Relaxed structures: Fm-3m Pb(100) on Pnma SrH2(100)

9 cells of Pb(100) on 4 of SrH2(100), with [01-1] along [021]; the film is strained by +2.9% and −2.1% in the plane and −0.6% along its normal. The learned potential PET-MAD placed the film on the substrate, for up to three pairs of terminations. DFT then relaxed up to 6 Å on each side of the interface, with the rest of the substrate held and the rest of the film rigid, and the same atoms of each slab alone.

The interface (H96Pb45Sr48), relaxed in r2SCAN+rVV10:
189
Lattice="7.6627 7.2865 0 -7.6627 7.2865 0 0 0 43.2" pbc="T T F"
H -4.786 4.979 6.602
H -0.955 4.979 6.602
H 2.877 4.979 6.602
H -0.955 12.266 6.602
H -4.784 7.912 6.876
H -0.952 7.912 6.876
H 2.879 7.912 6.876
H 6.71 7.912 6.876
Sr -2.866 6.364 7.471
Sr 0.965 6.364 7.471
Sr 4.797 6.364 7.471
Sr 0.965 13.65 7.471
Sr -0.955 2.851 7.823
Sr 2.877 2.851 7.823
Sr -0.955 10.138 7.823
Sr 2.877 10.138 7.823
H -2.873 4.082 8.414
H 0.959 4.082 8.414
H -2.873 11.369 8.414
H 0.959 11.369 8.414
H 0.962 1.266 9.059
H -2.869 8.553 9.059
H 0.962 8.553 9.059
H 4.794 8.553 9.059
H -4.786 5.961 9.443
H -0.955 5.961 9.443
H 2.877 5.961 9.443
H -0.955 13.247 9.443
H -0.955 3.109 10.228
H 2.876 3.109 10.228
H -0.955 10.395 10.228
H 2.876 10.395 10.228
Sr -2.87 4.469 10.799
Sr 0.961 4.469 10.799
Sr -2.87 11.755 10.799
Sr 0.961 11.755 10.799
Sr -4.787 8.076 10.89
Sr -0.956 8.076 10.89
Sr 2.876 8.076 10.89
Sr 6.707 8.076 10.89
H -6.703 6.769 11.536
H -2.872 6.769 11.536
H 0.96 6.769 11.536
H 4.791 6.769 11.536
H 0.958 2.345 12.262
H -2.873 9.632 12.262
H 0.958 9.632 12.262
H 4.789 9.632 12.262
H -4.789 4.941 12.6
H -0.958 4.941 12.6
H 2.874 4.941 12.6
H -0.958 12.228 12.6
H -4.789 7.804 13.352
H -0.958 7.804 13.352
H 2.874 7.804 13.352
H 6.705 7.804 13.352
Sr -6.705 6.466 13.944
Sr -2.873 6.466 13.944
Sr 0.958 6.466 13.944
Sr 4.789 6.466 13.944
Sr -0.958 2.823 14.077
Sr 2.874 2.823 14.077
Sr -0.958 10.11 14.077
Sr 2.874 10.11 14.077
H -2.873 4.161 14.67
H 0.958 4.161 14.67
H -2.873 11.448 14.67
H 0.958 11.448 14.67
H 0.958 1.298 15.422
H -2.873 8.585 15.422
H 0.958 8.585 15.422
H 4.789 8.585 15.422
H -4.789 5.988 15.76
H -0.958 5.988 15.76
H 2.873 5.988 15.76
H -0.958 13.275 15.76
H -0.958 3.125 16.511
H 2.874 3.125 16.511
H -0.958 10.412 16.511
H 2.874 10.412 16.511
Sr -2.873 4.463 17.104
Sr 0.958 4.463 17.104
Sr -2.873 11.75 17.104
Sr 0.958 11.75 17.104
Sr -4.789 8.107 17.237
Sr -0.958 8.106 17.237
Sr 2.873 8.107 17.237
Sr 6.705 8.106 17.237
H -6.705 6.768 17.829
H -2.873 6.768 17.829
H 0.958 6.768 17.829
H 4.789 6.769 17.829
H 0.958 2.345 18.581
H -2.873 9.632 18.581
H 0.958 9.632 18.581
H 4.789 9.632 18.581
H -4.789 4.941 18.919
H -0.958 4.941 18.919
H 2.874 4.941 18.919
H -0.958 12.228 18.919
H -4.787 7.805 19.678
H -0.96 7.805 19.678
H 2.864 7.813 19.661
H 6.714 7.812 19.661
Sr -2.873 6.442 20.26
Sr -6.706 6.475 20.291
Sr 0.959 6.475 20.291
Sr 4.789 6.499 20.256
Sr -0.96 2.826 20.408
Sr 2.864 2.843 20.36
Sr -0.948 10.13 20.361
Sr 2.876 10.113 20.408
H -2.874 11.46 20.918
H -2.873 4.144 21.023
H 0.946 4.175 21.011
H 0.97 11.461 21.011
H 0.961 1.347 21.688
H -2.873 8.584 21.694
H 0.956 8.634 21.688
H 4.789 8.622 21.704
H -4.691 5.942 22.104
H -1.056 5.943 22.104
H 2.9 5.961 22.063
H -0.984 13.247 22.062
H 2.883 3.18 22.78
H -0.967 10.467 22.78
H -0.948 3.138 22.867
H 2.865 10.425 22.869
Sr -2.874 11.799 23.298
Sr 0.969 4.408 23.446
Sr 0.948 11.694 23.447
Sr -2.872 4.394 23.472
Sr -4.771 8.119 23.465
Sr -0.975 8.119 23.465
Sr 2.841 8.093 23.58
Sr 6.739 8.093 23.578
H -6.659 6.72 23.894
H 0.913 6.72 23.895
H 4.79 6.751 24.027
H -2.873 6.743 24.277
H -2.873 9.562 24.431
H 4.79 9.381 24.548
H 1.084 2.118 24.585
H 0.835 9.405 24.584
Pb -2.867 10.315 26.437
Pb -2.867 6.802 26.594
Pb 4.797 8.909 26.644
Pb -5.905 8.948 26.651
Pb 0.166 8.938 26.652
Pb -0.663 4.142 26.767
Pb 2.589 11.425 26.771
Pb 2.426 6.296 26.86
Pb -0.487 13.592 26.861
Pb -5.479 6.361 28.997
Pb -0.246 6.357 28.996
Pb 2.148 3.93 29.083
Pb 4.802 6.254 29.142
Pb -0.204 11.215 29.072
Pb -0.401 1.477 29.204
Pb -2.863 3.974 29.186
Pb 2.338 8.76 29.2
Pb -2.861 8.77 29.424
Pb -0.309 3.941 31.65
Pb -2.864 6.369 31.65
Pb 2.245 6.369 31.65
Pb -5.418 8.798 31.65
Pb -0.309 8.798 31.65
Pb 4.799 8.798 31.65
Pb -2.864 11.227 31.65
Pb 2.245 11.227 31.65
Pb -0.309 13.656 31.65
Pb -0.308 1.51 34.191
Pb -2.862 3.939 34.191
Pb 2.246 3.939 34.191
Pb -5.417 6.368 34.191
Pb -0.308 6.368 34.191
Pb 4.8 6.368 34.191
Pb -2.862 8.796 34.191
Pb 2.246 8.796 34.191
Pb -0.308 11.225 34.191
Pb -0.305 3.938 36.534
Pb -2.86 6.367 36.534
Pb 2.249 6.367 36.534
Pb -5.414 8.796 36.534
Pb -0.305 8.796 36.534
Pb 4.803 8.796 36.534
Pb -2.86 11.224 36.534
Pb 2.249 11.224 36.534
Pb -0.305 13.653 36.534

The strained slab of Fm-3m Pb(100) alone (Pb45), relaxed in r2SCAN+rVV10:
45
Lattice="7.6627 7.2865 0 -7.6627 7.2865 0 0 0 23.04" pbc="T T F"
Pb -0.305 3.926 6.661
Pb -2.86 6.355 6.661
Pb 2.249 6.354 6.661
Pb -5.414 8.784 6.661
Pb -0.306 8.783 6.661
Pb 4.803 8.783 6.661
Pb -2.859 11.213 6.661
Pb 2.248 11.213 6.661
Pb -0.305 13.641 6.661
Pb -0.305 1.497 8.911
Pb -2.86 3.926 8.91
Pb 2.249 3.926 8.911
Pb -5.414 6.355 8.911
Pb -0.306 6.354 8.911
Pb 4.803 6.355 8.911
Pb -2.86 8.784 8.911
Pb 2.248 8.783 8.91
Pb -0.305 11.212 8.911
Pb -0.307 3.926 11.522
Pb -2.861 6.355 11.522
Pb 2.248 6.355 11.522
Pb -5.415 8.784 11.522
Pb -0.307 8.784 11.522
Pb 4.802 8.784 11.522
Pb -2.861 11.213 11.522
Pb 2.248 11.213 11.522
Pb -0.307 13.642 11.522
Pb -0.305 1.496 14.062
Pb -2.86 3.925 14.062
Pb 2.249 3.925 14.062
Pb -5.414 6.353 14.062
Pb -0.305 6.353 14.062
Pb 4.803 6.353 14.062
Pb -2.86 8.782 14.062
Pb 2.249 8.782 14.062
Pb -0.305 11.211 14.062
Pb -0.303 3.924 16.406
Pb -2.857 6.353 16.406
Pb 2.252 6.352 16.406
Pb -5.411 8.781 16.406
Pb -0.302 8.781 16.406
Pb 4.806 8.781 16.406
Pb -2.857 11.21 16.406
Pb 2.252 11.21 16.406
Pb -0.303 13.639 16.406
